Relaxed crystal structures

Ba4Hf4O11(O2) (Immm), relaxed in r2SCAN:
{"group": "Immm", "cell": {"a": 8.437, "b": 8.404, "c": 8.393}, "sites": [["Ba", "8n", 0.257, 0.2635, 0], ["Hf", "4i", 0, 0, 0.2513], ["Hf", "4j", 0.5, 0, 0.2522], ["O", "4e", 0.0862, 0, 0], ["O", "2b", 0, 0.5, 0.5], ["O", "2c", 0.5, 0.5, 0], ["O", "2d", 0.5, 0, 0.5], ["O", "8m", 0.2523, 0, 0.2691], ["O", "8l", 0, 0.2474, 0.2461]]}

Ba8O(O2)7 (I4mm), relaxed in r2SCAN:
{"group": "I4mm", "cell": {"a": 7.619, "c": 13.611}, "sites": [["Ba", "8c", 0.2479, 0.2479, 0.002], ["Ba", "2a", 0, 0, 0.2491], ["Ba", "2a", 0, 0, 0.7468], ["Ba", "4b", 0, 0.5, 0.2526], ["O", "2a", 0, 0, 0.0117], ["O", "2a", 0, 0, 0.4464], ["O", "2a", 0, 0, 0.555], ["O", "4b", 0, 0.5, 0.0564], ["O", "4b", 0, 0.5, 0.9479], ["O", "8c", 0.2485, 0.2485, 0.1976], ["O", "8c", 0.2536, 0.2536, 0.3061]]}

Ba4O(O2)3 (I4/mmm), relaxed in r2SCAN:
{"group": "I4/mmm", "cell": {"a": 5.392, "c": 13.397}, "sites": [["Ba", "4c", 0, 0.5, 0], ["Ba", "4e", 0, 0, 0.2436], ["O", "2a", 0, 0, 0], ["O", "4e", 0, 0, 0.4447], ["O", "8g", 0, 0.5, 0.1951]]}

Ba4O(O2)3 (C2/m), relaxed in r2SCAN:
{"group": "C2/m", "cell": {"a": 10.777, "b": 10.776, "c": 4.322, "beta": 128.94}, "sites": [["Ba", "4i", 0.247, 0, 0.9946], ["Ba", "4g", 0, 0.2487, 0], ["O", "2a", 0, 0, 0], ["O", "4i", 0.5561, 0, 0.2195], ["O", "8j", 0.3052, 0.2517, 0.2189]]}

Ba3HfO4(O2) (P2/m), relaxed in r2SCAN:
{"group": "P2/m", "cell": {"a": 4.095, "b": 4.096, "c": 10.36, "beta": 89.57}, "sites": [["Hf", "1a", 0, 0, 0], ["Ba", "2n", 0.4966, 0.5, 0.1903], ["Ba", "1c", 0, 0, 0.5], ["O", "1d", 0.5, 0, 0], ["O", "1b", 0, 0.5, 0], ["O", "2m", -0.0035, 0, 0.2062], ["O", "2n", 0.521, 0.5, 0.5697]]}

Ba8O(O2)7 (C2/m), relaxed in r2SCAN:
{"group": "C2/m", "cell": {"a": 8.662, "b": 21.552, "c": 4.343, "beta": 103.2}, "sites": [["Ba", "4e", 0.25, 0.25, 0], ["Ba", "4h", 0, 0.1242, 0.5], ["Ba", "4h", 0, 0.3757, 0.5], ["Ba", "4i", 0.2459, 0, 0.9961], ["O", "2c", 0, 0, 0.5], ["O", "4i", 0.4445, 0, 0.6065], ["O", "8j", 0.0545, 0.2512, 0.3917], ["O", "8j", 0.1943, 0.1237, 0.1115], ["O", "8j", 0.1966, 0.3757, 0.1047]]}

Ba8O(O2)7 (I4mm), relaxed in HSEsol:
{"group": "I4mm", "cell": {"a": 7.523, "c": 13.39}, "sites": [["Ba", "8c", 0.2477, 0.2477, 0.002], ["Ba", "2a", 0, 0, 0.2505], ["Ba", "2a", 0, 0, 0.7468], ["Ba", "4b", 0, 0.5, 0.2525], ["O", "2a", 0, 0, 0.0104], ["O", "2a", 0, 0, 0.4469], ["O", "2a", 0, 0, 0.5545], ["O", "4b", 0, 0.5, 0.056], ["O", "4b", 0, 0.5, 0.9483], ["O", "8c", 0.2479, 0.2479, 0.1981], ["O", "8c", 0.254, 0.254, 0.3057]]}

Ba8O(O2)7 (P4/nmm), relaxed in r2SCAN:
{"group": "P4/nmm", "origin": 2, "cell": {"a": 3.818, "c": 53.815}, "sites": [["Ba", "2c", 0.25, 0.25, 0.0857], ["Ba", "2c", 0.25, 0.25, 0.2136], ["Ba", "2c", 0.25, 0.25, 0.3409], ["Ba", "2c", 0.25, 0.25, 0.4682], ["Ba", "2c", 0.25, 0.25, 0.5955], ["Ba", "2c", 0.25, 0.25, 0.7228], ["Ba", "2c", 0.25, 0.25, 0.85], ["Ba", "2c", 0.25, 0.25, 0.9746], ["O", "2c", 0.25, 0.25, 0.0264], ["O", "2c", 0.25, 0.25, 0.136], ["O", "2c", 0.25, 0.25, 0.1636], ["O", "2c", 0.25, 0.25, 0.2635], ["O", "2c", 0.25, 0.25, 0.291], ["O", "2c", 0.25, 0.25, 0.3908], ["O", "2c", 0.25, 0.25, 0.4183], ["O", "2c", 0.25, 0.25, 0.5181], ["O", "2c", 0.25, 0.25, 0.5456], ["O", "2c", 0.25, 0.25, 0.6454], ["O", "2c", 0.25, 0.25, 0.6729], ["O", "2c", 0.25, 0.25, 0.7727], ["O", "2c", 0.25, 0.25, 0.8002], ["O", "2c", 0.25, 0.25, 0.8996], ["O", "2c", 0.25, 0.25, 0.9269]]}

Ba8O(O2)7 (C2/m), relaxed in r2SCAN:
{"group": "C2/m", "cell": {"a": 7.777, "b": 3.816, "c": 26.456, "beta": 91.03}, "sites": [["Ba", "4i", 0.6435, 0, 0.0587], ["Ba", "4i", 0.8944, 0, 0.1843], ["Ba", "4i", 0.1369, 0, 0.3105], ["Ba", "4i", 0.379, 0, 0.4368], ["O", "2a", 0, 0, 0], ["O", "4i", 0.1924, 0, 0.1355], ["O", "4i", 0.3537, 0, 0.1071], ["O", "4i", 0.4332, 0, 0.2608], ["O", "4i", 0.5984, 0, 0.234], ["O", "4i", 0.6753, 0, 0.3871], ["O", "4i", 0.8405, 0, 0.3603], ["O", "4i", 0.9174, 0, 0.5134]]}
